Relaxed surfaces of AsRh6SiP (I4mm)

Miller indices refer to the conventional cell with roughly a = 3.9 Å, c = 16.8 Å. A slab's termination, or an adsorbate's site, needn't be the most stable one. Unless it was free, the lattice is the bulk crystal's, which may come from another functional.

A (103) slab (3 As, 3 P, 18 Rh and 3 Si atoms), relaxed in RPBE with the first 15 atoms held:
27
Lattice="3.9998 0 0 -1.9999 10.4202 0 0 0 22.5766" pbc="T T F"
Rh 0.001 0.098 5.973
Rh 2.001 3.513 6.043
Rh 0 6.821 6.031
As 2 8.136 6.726
Si 2 1.188 6.794
P 0 4.593 6.821
Rh 0 2.334 7.636
Rh 2 5.76 7.604
Rh 0 9.305 7.599
Rh 2 1.193 9.243
Rh 0 4.591 9.19
Rh 2 8.151 9.251
P 0 2.302 10.024
As 2 5.814 10.052
Si 0 9.296 10.058
Rh 0 0.056 10.845
Rh 2 3.439 10.841
Rh 0 6.981 10.852
Rh 0 9.285 12.44
Rh 0 2.304 12.463
Rh 2 5.841 12.514
P 2 10.413 13.216
Si 0 7.002 13.298
As 1.999 3.495 13.386
Rh 1.999 1.06 14.013
Rh -0.001 4.71 14.126
Rh 1.999 8.221 14.061

A (103) slab with N added as an adsorbate (6 As, 1 N, 6 P, 36 Rh and 6 Si atoms), relaxed in RPBE with the first 30 atoms held:
55
Lattice="7.9995 0 0 -1.9999 10.4202 0 0 0 22.5766" pbc="T T F"
Rh -0.001 4.708 5.945
Rh 3.999 4.708 5.945
Rh 1.999 8.219 5.995
Rh 5.999 8.219 5.995
Rh 1.999 1.072 6.055
Rh 5.999 1.072 6.055
As 1.999 3.499 6.697
As 5.999 3.499 6.697
Si 0 7.004 6.756
Si 3.999 7.004 6.756
P 2 10.414 6.838
P 5.999 10.414 6.838
Rh 0 2.309 7.616
Rh 4 2.309 7.616
Rh 2 5.843 7.557
Rh 6 5.843 7.557
Rh 0 9.288 7.616
Rh 4 9.288 7.616
Rh 0 0.041 9.198
Rh 4 0.041 9.198
Rh 0 6.999 9.19
Rh 4 6.999 9.19
Rh 2 3.439 9.251
Rh 6 3.439 9.251
As 2 5.814 10.025
As 6 5.814 10.025
Si 0 9.296 10.019
Si 4 9.296 10.019
P 0 2.302 10.052
P 4 2.302 10.052
Rh 2.013 1.183 10.793
Rh 5.99 1.189 10.817
Rh 0.006 4.589 10.848
Rh 3.996 4.583 10.845
Rh 2.004 8.155 10.863
Rh 5.997 8.166 10.853
Rh -0.007 2.333 12.394
Rh 4.003 2.372 12.468
Rh 2.019 5.686 12.522
Rh 5.997 5.766 12.46
Rh -0.007 9.281 12.5
Rh 4.029 9.316 12.529
Si 2.128 1.112 13.171
P -0.014 4.617 13.216
P 4.028 4.616 13.242
Si 5.998 1.199 13.26
As 2.018 8.101 13.373
As 5.988 8.139 13.388
Rh 6.024 3.528 14.027
Rh -0.002 6.822 14.034
Rh 4.06 0.064 14.12
Rh 1.855 3.381 14.099
Rh 4.011 6.809 14.07
Rh 0.049 0.251 14.163
N 1.375 1.576 14.831

A (103) slab with N added as an adsorbate (6 As, 1 N, 6 P, 36 Rh and 6 Si atoms), relaxed in RPBE with the first 30 atoms held:
55
Lattice="7.9995 0 0 -1.9999 10.4202 0 0 0 22.5766" pbc="T T F"
Rh -0.001 4.708 5.945
Rh 3.999 4.708 5.945
Rh 1.999 8.219 5.995
Rh 5.999 8.219 5.995
Rh 1.999 1.072 6.055
Rh 5.999 1.072 6.055
As 1.999 3.499 6.697
As 5.999 3.499 6.697
Si 0 7.004 6.756
Si 3.999 7.004 6.756
P 2 10.414 6.838
P 5.999 10.414 6.838
Rh 0 2.309 7.616
Rh 4 2.309 7.616
Rh 2 5.843 7.557
Rh 6 5.843 7.557
Rh 0 9.288 7.616
Rh 4 9.288 7.616
Rh 0 0.041 9.198
Rh 4 0.041 9.198
Rh 0 6.999 9.19
Rh 4 6.999 9.19
Rh 2 3.439 9.251
Rh 6 3.439 9.251
As 2 5.814 10.025
As 6 5.814 10.025
Si 0 9.296 10.019
Si 4 9.296 10.019
P 0 2.302 10.052
P 4 2.302 10.052
Rh 1.983 1.192 10.801
Rh 6.014 1.185 10.798
Rh -0.001 4.576 10.869
Rh 3.99 4.611 10.867
Rh 2.007 8.149 10.869
Rh 6.011 8.163 10.862
Rh 3.996 2.313 12.376
Rh 0.017 2.282 12.48
Rh 1.992 5.761 12.526
Rh 5.99 5.806 12.522
Rh 0.019 9.349 12.488
Rh 4.023 9.33 12.481
P -0.383 4.381 13.155
P 4.015 4.634 13.225
Si 2.035 1.194 13.287
Si 5.995 1.163 13.261
As 2.042 8.24 13.378
As 6.023 8.199 13.402
Rh 0.018 0.113 14.137
Rh 4.018 0.172 14.144
Rh 5.804 3.416 14.097
Rh 2.195 3.486 14.092
N 0.794 5.051 14.134
Rh 4.019 6.882 14.053
Rh 0.067 7.002 14.091

A (103) slab with N added as an adsorbate (6 As, 1 N, 6 P, 36 Rh and 6 Si atoms), relaxed in RPBE with the first 30 atoms held:
55
Lattice="7.9995 0 0 -1.9999 10.4202 0 0 0 22.5766" pbc="T T F"
Rh 0.001 0.098 5.973
Rh 4 0.098 5.973
Rh 2.001 3.513 6.043
Rh 6 3.513 6.043
Rh 0 6.821 6.031
Rh 4 6.821 6.031
As 2 8.136 6.726
As 6 8.136 6.726
Si 2 1.188 6.794
Si 6 1.188 6.794
P 0 4.593 6.821
P 4 4.593 6.821
Rh 0 2.334 7.636
Rh 4 2.334 7.636
Rh 2 5.76 7.604
Rh 6 5.76 7.604
Rh 0 9.305 7.599
Rh 4 9.305 7.599
Rh 2 1.193 9.243
Rh 6 1.193 9.243
Rh 0 4.591 9.19
Rh 4 4.591 9.19
Rh 2 8.151 9.251
Rh 6 8.151 9.251
P 0 2.302 10.024
P 4 2.302 10.024
As 2 5.814 10.052
As 6 5.814 10.052
Si 0 9.296 10.058
Si 4 9.296 10.058
Rh 0.003 0.056 10.84
Rh 3.993 0.054 10.838
Rh 1.985 3.434 10.853
Rh 5.995 3.457 10.863
Rh 0.002 6.984 10.862
Rh 4.013 6.965 10.87
Rh 4.008 9.301 12.422
Rh -0.013 2.285 12.49
Rh 3.977 2.292 12.463
Rh 2.026 5.785 12.542
Rh -0.018 9.335 12.47
Rh 5.999 5.851 12.587
P 3.996 0.033 13.212
P 7.971 0.004 13.231
Si 0.285 7.154 13.219
Si 3.96 6.991 13.293
As 5.958 3.417 13.383
As 1.976 3.453 13.432
Rh 5.975 1.023 14.053
Rh 1.991 1.068 14.051
Rh -0.073 4.631 14.148
Rh 3.979 4.652 14.147
Rh 5.89 8.212 14.1
Rh 2.127 8.322 14.123
N -0.921 6.532 14.325

A (103) slab with O added as an adsorbate (6 As, 1 O, 6 P, 36 Rh and 6 Si atoms), relaxed in RPBE with the first 30 atoms held:
55
Lattice="7.9995 0 0 -1.9999 10.4202 0 0 0 22.5766" pbc="T T F"
Rh -0.001 4.708 5.945
Rh 3.999 4.708 5.945
Rh 1.999 8.219 5.995
Rh 5.999 8.219 5.995
Rh 1.999 1.072 6.055
Rh 5.999 1.072 6.055
As 1.999 3.499 6.697
As 5.999 3.499 6.697
Si 0 7.004 6.756
Si 3.999 7.004 6.756
P 2 10.414 6.838
P 5.999 10.414 6.838
Rh 0 2.309 7.616
Rh 4 2.309 7.616
Rh 2 5.843 7.557
Rh 6 5.843 7.557
Rh 0 9.288 7.616
Rh 4 9.288 7.616
Rh 0 0.041 9.198
Rh 4 0.041 9.198
Rh 0 6.999 9.19
Rh 4 6.999 9.19
Rh 2 3.439 9.251
Rh 6 3.439 9.251
As 2 5.814 10.025
As 6 5.814 10.025
Si 0 9.296 10.019
Si 4 9.296 10.019
P 0 2.302 10.052
P 4 2.302 10.052
Rh 1.993 1.184 10.805
Rh 5.997 1.188 10.814
Rh 3.999 4.581 10.847
Rh 6.003 8.168 10.844
Rh 0.004 4.581 10.851
Rh 2 8.164 10.856
Rh -0.004 2.337 12.442
Rh 3.983 2.326 12.417
Rh 2.006 5.748 12.479
Rh 6.004 5.757 12.46
Rh 0 9.305 12.491
Rh 3.991 9.303 12.506
P 0.017 4.602 13.236
P 4.009 4.602 13.219
Si 1.929 1.166 13.255
Si 5.985 1.186 13.262
As 2.015 8.143 13.376
As 5.994 8.114 13.355
Rh 2.032 3.53 14.039
Rh 5.996 3.514 14.007
Rh 0.005 6.819 14.039
Rh 4.008 0.131 14.125
Rh 7.922 0.064 14.121
Rh 4.005 6.802 14.061
O 2.259 1.312 14.917

A (103) slab with O added as an adsorbate (6 As, 1 O, 6 P, 36 Rh and 6 Si atoms), relaxed in RPBE with the first 30 atoms held:
55
Lattice="7.9995 0 0 -1.9999 10.4202 0 0 0 22.5766" pbc="T T F"
Rh -0.001 4.708 5.945
Rh 3.999 4.708 5.945
Rh 1.999 8.219 5.995
Rh 5.999 8.219 5.995
Rh 1.999 1.072 6.055
Rh 5.999 1.072 6.055
As 1.999 3.499 6.697
As 5.999 3.499 6.697
Si 0 7.004 6.756
Si 3.999 7.004 6.756
P 2 10.414 6.838
P 5.999 10.414 6.838
Rh 0 2.309 7.616
Rh 4 2.309 7.616
Rh 2 5.843 7.557
Rh 6 5.843 7.557
Rh 0 9.288 7.616
Rh 4 9.288 7.616
Rh 0 0.041 9.198
Rh 4 0.041 9.198
Rh 0 6.999 9.19
Rh 4 6.999 9.19
Rh 2 3.439 9.251
Rh 6 3.439 9.251
As 2 5.814 10.025
As 6 5.814 10.025
Si 0 9.296 10.019
Si 4 9.296 10.019
P 0 2.302 10.052
P 4 2.302 10.052
Rh 1.981 1.189 10.803
Rh 6.017 1.192 10.803
Rh 0 4.575 10.822
Rh 1.997 8.153 10.847
Rh 6.004 8.157 10.847
Rh 3.999 4.601 10.869
Rh 3.997 2.305 12.393
Rh 0 2.374 12.467
Rh 1.926 5.734 12.489
Rh 6.071 5.736 12.486
Rh 0.005 9.319 12.486
Rh 3.995 9.317 12.47
P 3.997 4.595 13.222
Si 2.001 1.185 13.259
Si 5.997 1.182 13.257
P 0 4.542 13.3
As 2.001 8.162 13.357
As 5.999 8.162 13.352
Rh 5.864 3.456 14.045
Rh 4 6.812 13.982
Rh -0.002 0.116 14.096
Rh 4 0.126 14.113
Rh 2.133 3.452 14.05
Rh 0 6.934 14.098
O -0.007 4.877 14.901
